Relaxed point defects in HfZrO4 (P21)

Each is one defect in a periodic cell, named by the atoms that it adds and removes. Nearby atoms may have rearranged, and its site needn't be the most stable one. Unless it was free, the lattice is the bulk crystal's, which may come from another functional.

One O vacancy (Hf16O63Zr16, charge -2), loosely relaxed in r2SCAN:
95
Lattice="-0.0045 0 10.5335 10.1007 0 5.266 -0.0022 10.1568 5.2668" pbc="T T T"
Zr 1.327 2.428 2.409
Zr 3.637 0.014 2.637
O 2.869 3.351 3.386
O 5.172 1.271 3.84
O 0.155 1.326 3.894
O 0.187 6.377 3.861
O 0.134 3.871 4.143
O 2.749 0.823 4.434
O 7.888 0.765 4.557
O 2.856 5.838 4.576
Hf 3.882 2.549 5.071
Hf 1.148 0.038 5.418
Hf 6.205 0.001 5.4
Hf 1.185 5.093 5.456
O 2.234 8.366 5.938
O 2.208 3.284 5.984
O 7.259 3.281 5.982
O 4.835 1.26 6.435
O 9.949 1.279 6.463
O 4.862 6.341 6.47
O 4.872 3.796 6.699
O 2.162 0.718 7.157
O 7.22 0.706 7.166
O 2.172 5.794 7.2
O 7.215 5.785 7.208
Zr 1.18 2.559 7.75
Zr 6.201 7.64 7.749
Zr 1.18 7.743 7.725
Zr 6.227 2.523 7.758
Zr 3.866 0 8.044
Zr 8.981 0.026 8.048
Zr 3.842 5.061 8.096
Zr 8.941 5.066 8.081
O 2.875 3.214 8.641
O 7.915 3.25 8.623
O 2.952 8.256 8.595
O 7.946 8.334 8.598
O 5.213 1.244 9.1
O 0.177 1.299 9.139
O 5.232 6.322 9.128
O 0.18 6.393 9.141
O 5.267 8.874 9.319
O 0.189 3.845 9.351
O 5.215 3.777 9.39
O 0.154 8.913 9.35
O 2.845 0.677 9.831
O 7.9 0.75 9.814
O 2.845 5.826 9.846
O 7.886 5.807 9.841
Hf 3.886 7.622 10.343
Hf 8.916 7.613 10.343
Hf 8.93 2.564 10.369
Hf 3.793 2.448 10.464
Hf 6.212 5.042 10.708
Hf 1.157 5.124 10.72
O 2.203 3.412 11.232
O 7.212 8.335 11.203
O 2.203 8.405 11.205
O 7.254 3.279 11.259
O 4.939 1.233 11.688
O 9.899 1.288 11.744
O 4.859 6.339 11.724
O 9.915 6.357 11.733
O 9.79 8.858 11.846
O 4.861 8.889 11.922
O 4.87 3.783 12.002
O 9.925 3.819 11.98
O 7.239 0.697 12.451
O 7.214 5.787 12.465
O 2.165 5.858 12.458
Zr 6.231 2.509 13.03
Zr 6.248 7.629 12.979
Zr 1.18 7.661 12.999
Zr 8.933 0.021 13.346
Zr 3.863 5.108 13.333
Zr 8.933 5.115 13.337
O 7.939 3.261 13.895
O 2.91 8.316 13.856
O 7.941 8.323 13.872
O 5.244 6.351 14.396
O 5.246 3.818 14.633
O 0.205 8.908 14.582
O 5.26 8.884 14.573
O 7.902 5.816 15.115
Hf 8.942 2.564 15.643
Hf 3.909 7.616 15.62
Hf 8.914 7.623 15.633
Hf 6.247 10.141 15.949
Hf 6.233 5.075 16.001
Hf 1.184 10.124 16.055
O 7.24 8.342 16.501
O 9.889 6.373 17.022
O 9.928 3.799 17.219
O 4.855 8.875 17.167
O 9.91 8.911 17.19

One O vacancy (Hf16O63Zr16, charge -4), loosely relaxed in r2SCAN:
95
Lattice="-0.0045 0 10.5335 10.1007 0 5.266 -0.0022 10.1568 5.2668" pbc="T T T"
Zr 1.593 2.096 2.437
Zr 3.753 0.056 2.645
O 2.82 3.494 3.501
O 0.184 6.382 3.833
O 0.137 1.298 3.919
O 5.224 1.26 3.872
O 0.051 3.914 4.206
O 2.694 0.922 4.405
O 7.903 0.744 4.572
O 2.844 5.896 4.59
Hf 3.869 2.576 5.049
Hf 6.216 0.001 5.41
Hf 1.129 0.067 5.418
Hf 1.199 5.08 5.44
O 2.222 8.364 5.944
O 7.211 3.245 5.97
O 2.223 3.313 6.045
O 4.819 1.257 6.428
O 4.864 6.336 6.446
O 9.893 1.282 6.518
O 4.844 3.797 6.691
O 2.158 0.738 7.146
O 7.192 0.685 7.181
O 2.168 5.799 7.215
O 7.208 5.768 7.202
Zr 6.202 7.621 7.733
Zr 1.192 7.722 7.716
Zr 6.194 2.526 7.768
Zr 1.176 2.567 7.773
Zr 8.989 0.042 8.035
Zr 3.83 5.029 8.122
Zr 8.952 5.038 8.07
O 7.905 3.229 8.612
O 2.922 8.298 8.601
O 7.937 8.335 8.582
O 2.851 3.2 8.726
O 5.219 1.22 9.095
O 5.195 6.326 9.095
O 0.161 6.392 9.114
O 0.178 1.306 9.163
O 5.249 3.792 9.345
O 0.175 8.905 9.33
O 5.279 8.857 9.325
O 0.219 3.843 9.35
O 2.872 0.544 9.753
O 7.903 0.742 9.813
O 2.82 5.846 9.84
O 7.85 5.834 9.83
Hf 3.87 7.628 10.328
Hf 8.924 7.606 10.324
Hf 8.925 2.561 10.364
Hf 3.635 2.294 10.566
Hf 6.192 5.022 10.69
Hf 1.199 0.009 10.799
Hf 1.156 5.1 10.777
O 7.237 8.337 11.203
O 2.219 8.467 11.198
O 7.27 3.29 11.263
O 2.263 3.521 11.404
O 4.996 1.215 11.67
O 4.872 6.341 11.686
O 9.92 6.344 11.702
O 9.892 1.309 11.764
O 9.822 8.849 11.846
O 4.879 8.872 11.905
O 4.898 3.793 12.023
O 9.934 3.817 12.008
O 7.249 0.688 12.447
O 2.17 5.948 12.447
O 7.227 5.786 12.462
Zr 6.228 2.522 13.026
Zr 6.253 7.611 12.966
Zr 1.166 7.701 12.993
Zr 3.813 5.105 13.316
Zr 8.934 5.103 13.334
Zr 3.878 10.149 13.274
Zr 8.93 0.031 13.362
O 2.927 8.3 13.827
O 7.946 3.261 13.906
O 7.943 8.317 13.861
O 5.237 6.335 14.375
O 0.189 8.905 14.547
O 5.281 8.865 14.544
O 5.259 3.803 14.625
O 7.896 5.815 15.114
Hf 3.902 7.63 15.604
Hf 8.927 7.625 15.611
Hf 8.959 2.582 15.682
Hf 6.261 10.123 15.919
Hf 6.229 5.064 15.993
O 7.251 8.325 16.488
O 9.903 6.42 17.012
O 9.797 3.891 17.118
O 4.877 8.857 17.133
O 9.898 8.946 17.16

One O vacancy (Hf16O63Zr16, charge -3, atomic moments summing to 0.7 μB), loosely relaxed in r2SCAN:
95
Lattice="-0.0045 0 10.5335 10.1007 0 5.266 -0.0022 10.1568 5.2668" pbc="T T T"
Zr 1.556 2.101 2.47
Zr 3.705 0.027 2.623
O 2.864 3.44 3.448
O 5.176 1.266 3.84
O 0.187 6.379 3.842
O 0.119 1.297 3.914
O 0.061 3.904 4.199
O 2.675 0.929 4.384
O 7.889 0.757 4.565
O 2.846 5.882 4.585
Hf 3.875 2.577 5.063
Hf 1.129 0.053 5.42
Hf 1.187 5.086 5.444
O 2.219 3.316 6.018
O 7.222 3.252 5.972
O 2.24 8.391 5.957
O 4.822 1.252 6.417
O 9.935 1.276 6.493
O 4.865 6.336 6.458
O 4.859 3.796 6.705
O 2.166 0.741 7.132
O 7.205 0.699 7.169
O 2.169 5.814 7.208
O 7.218 5.778 7.205
Zr 6.209 7.623 7.744
Zr 1.179 7.724 7.725
Zr 6.213 2.52 7.756
Zr 1.176 2.563 7.761
Zr 8.977 0.032 8.037
Zr 8.96 5.039 8.069
Zr 3.827 5.052 8.105
O 7.891 3.248 8.625
O 2.924 8.28 8.608
O 7.941 8.341 8.592
O 2.861 3.224 8.671
O 5.209 1.232 9.079
O 5.21 6.316 9.108
O 0.168 6.384 9.124
O 0.177 1.3 9.152
O 0.211 3.836 9.344
O 0.167 8.899 9.339
O 5.275 8.853 9.327
O 5.21 3.772 9.396
O 2.845 0.664 9.771
O 7.886 0.752 9.808
O 7.859 5.835 9.836
O 2.83 5.824 9.851
Hf 3.875 7.617 10.338
Hf 8.919 7.607 10.333
Hf 8.919 2.563 10.368
Hf 3.76 2.415 10.481
Hf 6.207 5.037 10.701
Hf 6.205 10.154 10.665
Hf 1.153 5.08 10.766
O 7.23 8.344 11.208
O 2.22 8.45 11.206
O 7.263 3.295 11.271
O 2.216 3.401 11.317
O 4.98 1.236 11.663
O 4.871 6.338 11.706
O 9.916 6.348 11.714
O 9.893 1.298 11.755
O 9.816 8.849 11.848
O 4.871 8.877 11.916
O 4.88 3.78 12.018
O 9.932 3.815 12.003
O 2.178 5.897 12.45
O 7.246 0.695 12.45
O 7.22 5.79 12.467
Zr 6.24 2.513 13.034
Zr 6.252 7.622 12.973
Zr 1.173 7.676 12.994
Zr 3.844 5.106 13.335
Zr 8.935 5.103 13.336
Zr 3.865 10.155 13.286
Zr 8.931 0.027 13.359
O 7.946 3.261 13.905
O 2.91 8.324 13.852
O 7.941 8.323 13.869
O 5.242 6.348 14.39
O 5.265 3.813 14.635
O 0.198 8.901 14.564
O 5.267 8.878 14.558
O 7.901 5.815 15.116
Hf 3.91 7.624 15.615
Hf 8.925 7.617 15.623
Hf 8.958 2.578 15.675
Hf 6.257 10.127 15.934
Hf 6.239 5.068 16.003
Hf 1.197 10.15 16.046
O 7.251 8.333 16.496
O 9.915 6.405 17.013
O 9.812 3.871 17.134
O 4.876 8.86 17.147
O 9.906 8.93 17.177

One O vacancy (Hf16O63Zr16, charge -1, atomic moments summing to 0.7 μB), loosely relaxed in r2SCAN:
95
Lattice="-0.0045 0 10.5335 10.1007 0 5.266 -0.0022 10.1568 5.2668" pbc="T T T"
O 2.132 0.64 1.949
Zr 1.09 2.475 2.539
Zr 3.861 0.007 2.799
O 2.886 3.257 3.361
O 5.236 1.275 3.863
O 0.186 6.334 3.867
O 0.209 3.765 4.079
O 2.852 0.747 4.561
O 7.901 0.744 4.554
O 2.848 5.823 4.572
Hf 3.871 2.556 5.078
Hf 1.19 0.007 5.447
Hf 6.226 0.018 5.447
Hf 1.166 5.075 5.44
O 2.213 3.295 5.982
O 7.246 3.294 5.955
O 2.21 8.347 5.956
O 9.933 1.26 6.421
O 4.833 1.28 6.465
O 4.854 6.361 6.463
O 4.864 3.826 6.664
O 2.162 0.707 7.204
O 7.198 0.752 7.171
O 2.146 5.796 7.19
O 7.208 5.818 7.176
Zr 1.174 2.556 7.721
Zr 6.219 2.561 7.725
Zr 6.23 7.639 7.733
Zr 1.175 7.651 7.725
Zr 3.877 0.014 8.064
Zr 8.971 0.103 8.067
Zr 3.849 5.088 8.066
Zr 8.898 5.095 8.059
O 2.877 3.245 8.612
O 7.851 3.358 8.627
O 2.905 8.305 8.608
O 7.948 8.337 8.607
O 0.174 1.274 9.106
O 5.241 1.277 9.136
O 5.231 6.347 9.119
O 0.189 6.377 9.132
O 0.189 3.823 9.335
O 5.203 3.819 9.342
O 5.252 8.891 9.335
O 0.196 8.955 9.316
O 2.858 0.738 9.842
O 7.917 0.725 9.835
O 2.847 5.801 9.843
O 7.894 5.85 9.84
Hf 8.927 2.492 10.284
Hf 3.848 2.551 10.382
Hf 3.886 7.605 10.365
Hf 8.931 7.636 10.368
Hf 6.219 0.01 10.698
Hf 1.166 5.063 10.725
Hf 6.231 5.062 10.694
O 2.173 3.263 11.245
O 7.236 3.262 11.218
O 2.199 8.33 11.223
O 7.253 8.371 11.233
O 4.845 1.277 11.736
O 9.926 1.28 11.686
O 4.86 6.344 11.723
O 9.901 6.359 11.732
O 4.863 3.809 11.94
O 9.922 3.823 11.939
O 4.871 8.892 11.936
O 9.927 8.891 11.91
O 7.21 0.714 12.447
O 2.15 5.784 12.463
O 7.207 5.775 12.456
Zr 6.239 2.555 12.992
Zr 1.178 7.62 12.994
Zr 6.255 7.625 13.002
Zr 8.914 0.011 13.321
Zr 3.851 5.066 13.335
Zr 8.926 5.094 13.33
O 7.946 3.25 13.872
O 2.892 8.327 13.868
O 7.938 8.312 13.886
O 5.228 6.35 14.392
O 5.254 3.817 14.595
O 0.2 8.887 14.583
O 5.245 8.895 14.598
O 7.903 5.823 15.099
Hf 8.924 2.549 15.633
Hf 3.877 7.617 15.621
Hf 8.926 7.648 15.611
Hf 6.222 5.092 15.962
Hf 1.178 10.148 15.958
O 7.249 8.373 16.502
O 9.9 6.361 16.995
O 9.877 3.812 17.207
O 4.868 8.897 17.197
O 9.917 8.892 17.196

One O vacancy (Hf32O127Zr32, charge +1, atomic moments summing to 0.5 μB), loosely relaxed in r2SCAN:
191
Lattice="10.1029 -10.1568 -0.0008 -10.1029 -10.1568 0.0008 -10.0984 0 -10.5327" pbc="T T T"
Hf -19.072 -10.21 -10.459
Hf -13.973 -15.239 -10.367
Hf -8.928 -15.228 -10.362
Hf -13.972 -10.155 -10.353
Hf -8.922 -10.155 -10.362
Hf -3.867 -10.155 -10.362
Hf -13.982 -5.079 -10.36
Hf -8.926 -5.076 -10.366
O -7.904 -17.043 -9.798
O -7.89 -11.952 -9.829
O -2.848 -11.957 -9.828
O -12.937 -11.948 -9.834
O -12.951 -6.884 -9.828
O -7.886 -6.862 -9.828
O -2.835 -6.878 -9.837
O -7.861 -1.713 -9.789
O -10.119 -19.039 -9.332
O -10.293 -13.956 -9.333
O -5.245 -13.96 -9.328
O -15.399 -8.898 -9.288
O -10.292 -8.881 -9.336
O -5.227 -8.883 -9.333
O -10.287 -3.797 -9.334
O -5.236 -3.808 -9.34
O -10.304 -16.491 -9.124
O -5.225 -16.502 -9.123
O -15.308 -11.436 -9.119
O -10.274 -11.418 -9.125
O -5.219 -11.418 -9.122
O -0.175 -11.418 -9.145
O -10.277 -6.34 -9.127
O -5.22 -6.344 -9.127
O -12.992 -14.527 -8.615
O -7.95 -14.538 -8.603
O -2.886 -14.526 -8.611
O -13.006 -9.445 -8.605
O -7.931 -9.441 -8.615
O -2.84 -9.42 -8.629
O -7.929 -4.342 -8.621
Zr -13.949 -12.702 -8.069
Zr -8.913 -12.684 -8.061
Zr -3.863 -12.687 -8.059
Zr -13.957 -7.598 -8.058
Zr -8.911 -7.605 -8.063
Zr -3.855 -7.601 -8.067
Zr -8.914 -2.526 -8.058
Zr -8.951 -17.678 -8.025
Zr -11.293 -15.206 -7.726
Zr -6.231 -15.219 -7.733
Zr -16.248 -10.175 -7.697
Zr -1.173 -10.154 -7.73
Zr -11.28 -10.143 -7.733
Zr -6.227 -10.145 -7.73
Zr -11.278 -5.064 -7.731
Zr -6.23 -5.067 -7.738
O -7.196 -17.066 -7.196
O -12.255 -11.984 -7.188
O -7.202 -11.985 -7.186
O -2.148 -11.978 -7.189
O -12.257 -6.903 -7.184
O -7.205 -6.901 -7.184
O -2.149 -6.9 -7.183
O -7.208 -1.804 -7.185
O -9.92 -13.956 -6.666
O -4.865 -13.962 -6.668
O -9.915 -8.88 -6.675
O -4.856 -8.882 -6.67
O 0.196 -8.879 -6.694
O -9.918 -3.799 -6.669
O -4.871 -3.797 -6.672
O -14.95 -8.886 -6.648
O -9.902 -16.49 -6.463
O -4.854 -16.501 -6.461
O -14.963 -11.408 -6.467
O -9.901 -11.415 -6.463
O -4.849 -11.421 -6.456
O 0.201 -11.418 -6.468
O -9.903 -6.339 -6.461
O -4.85 -6.338 -6.463
O 2.819 -9.393 -6.068
O -7.249 -14.488 -5.968
O -2.2 -14.486 -5.966
O -12.296 -9.413 -5.963
O -7.246 -9.41 -5.961
O -2.191 -9.415 -5.964
O -7.257 -4.326 -5.972
O -2.208 -4.323 -5.97
Hf -6.221 -17.763 -5.438
Hf -11.271 -12.686 -5.433
Hf -6.218 -12.691 -5.434
Hf -1.171 -12.695 -5.431
Hf -11.268 -7.613 -5.436
Hf -6.217 -7.613 -5.433
Hf -1.182 -7.614 -5.429
Hf -6.228 -2.546 -5.429
Hf -8.921 -15.223 -5.091
Hf -3.873 -15.229 -5.093
Hf -8.921 -10.154 -5.094
Hf -3.875 -10.151 -5.09
Hf 1.179 -10.152 -5.098
Hf -13.967 -10.146 -5.081
Hf -8.926 -5.074 -5.093
Hf -3.877 -5.075 -5.09
O -2.843 -17.029 -4.56
O -7.893 -11.954 -4.559
O -2.846 -11.951 -4.562
O 2.209 -11.941 -4.568
O -7.892 -6.873 -4.557
O -2.845 -6.874 -4.559
O 2.207 -6.87 -4.573
O -2.843 -1.784 -4.562
O -5.242 -13.956 -4.065
O -0.192 -13.959 -4.065
O -10.292 -8.883 -4.075
O -5.244 -8.879 -4.057
O -0.188 -8.882 -4.078
O 4.849 -8.88 -4.073
O -5.247 -3.805 -4.067
O -0.192 -3.804 -4.07
O -5.232 -16.495 -3.863
O -0.177 -16.501 -3.858
O -10.278 -11.425 -3.862
O -0.173 -11.419 -3.866
O 4.875 -11.421 -3.865
O -5.228 -6.344 -3.855
O -0.174 -6.344 -3.863
O -5.232 -11.414 -3.844
O 2.18 -9.436 -3.377
O -2.899 -19.594 -3.337
O -7.939 -14.522 -3.347
O -2.891 -14.531 -3.339
O 2.164 -14.524 -3.343
O -7.94 -9.452 -3.32
O -2.892 -9.444 -3.339
O -2.89 -4.367 -3.344
Zr -3.87 -17.753 -2.797
Zr -8.914 -12.697 -2.808
Zr -3.863 -12.687 -2.795
Zr 1.188 -12.688 -2.797
Zr -8.916 -7.606 -2.8
Zr -3.871 -7.607 -2.786
Zr 1.19 -7.607 -2.802
Zr -3.873 -2.535 -2.798
Zr -6.233 -15.222 -2.465
Zr -1.182 -15.23 -2.462
Zr -11.302 -10.154 -2.491
Zr -6.23 -10.146 -2.454
Zr -1.182 -10.148 -2.468
Zr 3.876 -10.146 -2.468
Zr -6.233 -5.073 -2.461
Zr -1.184 -5.075 -2.471
O -2.152 -17.075 -1.909
O -7.233 -11.959 -1.89
O -2.153 -11.986 -1.924
O 2.897 -11.985 -1.923
O -7.213 -6.915 -1.901
O -2.157 -6.91 -1.919
O 2.895 -6.902 -1.921
O -2.166 -1.832 -1.924
O -4.873 -13.958 -1.403
O 0.186 -13.969 -1.403
O -9.933 -8.9 -1.43
O -4.883 -8.884 -1.376
O 0.184 -8.886 -1.412
O 5.245 -8.883 -1.404
O -4.873 -3.806 -1.401
O 0.176 -3.81 -1.409
O -4.856 -16.497 -1.201
O 0.199 -16.515 -1.186
O -9.923 -11.443 -1.215
O -4.859 -11.422 -1.187
O 0.201 -11.424 -1.2
O 5.249 -11.418 -1.196
O -4.857 -6.343 -1.192
O 0.198 -6.346 -1.198
O -2.203 -14.488 -0.702
O 2.848 -14.496 -0.693
O -2.205 -9.417 -0.698
O 2.849 -9.408 -0.71
O 7.932 -9.432 -0.683
O -2.206 -4.342 -0.698
O 2.839 -4.309 -0.706
O -7.27 -9.407 -0.617
Hf -1.166 -17.786 -0.167
Hf -6.217 -12.693 -0.161
Hf -1.166 -12.692 -0.171
Hf 3.881 -12.693 -0.169
Hf -1.172 -7.617 -0.172
Hf 3.882 -7.617 -0.168
Hf -1.199 -2.559 -0.171
Hf -6.232 -7.604 -0.147

F in place of one O atom (FHf16O63Zr16, charge -1), loosely relaxed in r2SCAN:
96
Lattice="-0.0045 0 10.5335 10.1007 0 5.266 -0.0022 10.1568 5.2668" pbc="T T T"
Zr 1.122 2.722 2.485
O 2.865 3.296 3.368
O 0.249 1.335 3.857
O 5.228 1.256 3.875
O 0.179 6.383 3.87
O 0.183 3.872 4.067
O 2.846 0.727 4.535
O 7.917 0.733 4.569
O 2.854 5.83 4.557
Hf 3.879 2.529 5.085
Hf 1.168 0.01 5.423
Hf 6.231 0.004 5.445
Hf 1.196 5.112 5.476
O 2.214 8.35 5.909
O 2.2 3.277 5.965
O 7.253 3.274 5.957
O 4.851 1.267 6.467
O 10.014 1.32 6.491
O 4.861 6.343 6.46
O 4.878 3.801 6.683
O 2.152 0.705 7.177
O 7.25 0.722 7.16
O 2.185 5.797 7.18
O 7.201 5.798 7.18
Zr 1.179 2.55 7.739
Zr 6.249 2.527 7.739
Zr 6.22 7.628 7.728
Zr 1.171 7.765 7.711
Zr 9.028 0.017 8.043
Zr 3.86 0.01 8.068
Zr 3.858 5.087 8.073
Zr 8.898 5.138 8.074
Zr 3.809 10.02 8.097
O 2.892 3.23 8.609
O 7.951 3.263 8.6
O 2.992 8.173 8.613
O 7.95 8.313 8.586
O 0.162 1.288 9.117
O 5.223 1.262 9.113
O 5.261 6.331 9.141
O 0.183 6.381 9.143
O 0.191 3.829 9.334
O 5.254 8.892 9.315
O 5.235 3.79 9.363
O 0.139 8.901 9.37
O 7.92 0.77 9.812
O 7.893 5.791 9.838
O 2.826 0.727 9.854
O 2.876 5.787 9.858
Hf 8.906 7.613 10.346
Hf 3.844 2.531 10.392
Hf 8.922 2.56 10.361
Hf 3.895 7.591 10.379
Hf 6.24 0.016 10.682
Hf 1.158 5.137 10.681
Hf 6.215 5.059 10.714
O 7.254 3.272 11.24
O 2.185 3.378 11.228
O 7.174 8.309 11.187
O 2.194 8.355 11.207
O 4.9 1.266 11.701
O 9.904 1.285 11.717
O 4.852 6.33 11.748
O 9.911 6.361 11.741
O 9.729 8.858 11.804
O 9.923 3.819 11.94
O 4.856 8.894 11.937
O 4.861 3.792 11.963
F 2.422 1.157 12.308
O 7.222 0.702 12.451
O 2.136 5.806 12.466
O 7.212 5.779 12.46
Zr 6.216 2.513 13.012
Zr 1.179 7.65 12.998
Zr 6.248 7.632 12.995
Zr 8.926 0.015 13.321
Zr 3.857 5.095 13.33
Zr 8.936 5.111 13.332
O 7.939 3.244 13.879
O 2.908 8.323 13.853
O 7.938 8.327 13.862
O 5.237 6.345 14.395
O 5.23 3.806 14.607
O 0.205 8.913 14.576
O 5.253 8.893 14.589
O 7.893 5.816 15.1
Hf 8.929 2.538 15.615
Hf 3.895 7.613 15.615
Hf 8.904 7.621 15.628
Hf 6.218 5.065 15.969
Hf 1.152 10.082 16.013
O 7.244 8.369 16.497
O 9.888 6.39 17.017
O 9.874 3.874 17.187
O 4.867 8.873 17.175
O 9.921 8.911 17.201

F in place of one O atom (FHf16O63Zr16, atomic moments summing to 0.7 μB), loosely relaxed in r2SCAN:
96
Lattice="-0.0045 0 10.5335 10.1007 0 5.266 -0.0022 10.1568 5.2668" pbc="T T T"
O 2.166 0.736 1.914
Zr 1.194 2.567 2.373
Zr 3.862 0.009 2.779
O 2.876 3.248 3.33
F 0.243 1.259 3.847
O 5.21 1.276 3.846
O 0.179 6.318 3.883
O 0.171 3.749 4.066
O 7.868 0.772 4.506
O 2.825 0.733 4.558
O 2.831 5.815 4.572
Hf 3.846 2.553 5.083
Hf 6.19 0.06 5.421
Hf 1.149 5.053 5.443
O 2.181 3.273 5.964
O 7.24 3.33 5.951
O 2.231 8.38 5.989
O 9.925 1.281 6.423
O 4.801 1.301 6.458
O 4.849 6.372 6.488
O 4.839 3.839 6.649
O 7.181 0.91 7.067
O 2.151 0.678 7.201
O 2.145 5.785 7.187
O 7.203 5.803 7.202
Zr 1.164 2.538 7.724
Zr 6.211 2.597 7.703
Zr 6.239 7.637 7.736
Zr 1.181 7.629 7.75
Zr 3.875 0.013 8.066
Zr 3.852 5.096 8.067
Zr 8.902 5.076 8.073
O 2.881 3.241 8.597
O 7.912 3.283 8.627
O 2.894 8.337 8.621
O 7.938 8.342 8.639
O 0.161 1.255 9.088
O 5.246 1.28 9.119
O 5.228 6.363 9.137
O 0.225 6.338 9.165
O 0.191 3.795 9.335
O 5.223 3.83 9.333
O 0.163 8.912 9.333
O 5.269 8.894 9.328
O 7.925 0.698 9.741
O 2.847 0.748 9.825
O 2.856 5.818 9.838
O 7.878 5.862 9.839
Hf 3.884 2.539 10.346
Hf 8.855 2.524 10.364
Hf 3.894 7.625 10.356
Hf 8.951 7.626 10.367
Hf 1.166 0.006 10.703
Hf 6.235 0.01 10.682
Hf 1.164 5.085 10.689
Hf 6.211 5.093 10.704
Hf 1.205 10.075 10.732
O 2.201 3.281 11.224
O 7.226 3.273 11.213
O 2.194 8.316 11.243
O 7.404 8.56 11.352
O 9.926 1.249 11.653
O 4.858 1.28 11.719
O 9.898 6.343 11.747
O 4.855 6.375 11.741
O 4.858 3.819 11.936
O 9.886 3.797 11.938
O 4.852 8.917 11.888
O 9.972 8.857 11.909
O 7.237 0.747 12.4
O 7.197 5.771 12.438
O 2.153 5.757 12.463
Zr 6.223 2.558 13.004
Zr 1.196 7.594 13.036
Zr 6.202 7.645 13.015
Zr 8.571 9.836 13.169
Zr 8.908 0.002 13.313
Zr 3.865 5.087 13.343
Zr 8.898 5.11 13.35
O 7.931 3.255 13.853
O 8.026 8.002 13.896
O 2.907 8.312 13.871
O 5.228 6.348 14.423
O 5.23 3.813 14.597
O 0.207 8.875 14.604
O 5.227 8.888 14.621
O 7.944 5.738 15.158
Hf 8.898 2.535 15.627
Hf 3.87 7.615 15.646
Hf 8.962 7.589 15.675
Hf 6.216 5.095 15.966
O 7.275 8.375 16.501
O 9.917 6.334 17.032
O 9.904 3.817 17.192
O 4.888 8.907 17.209
O 9.939 8.862 17.239
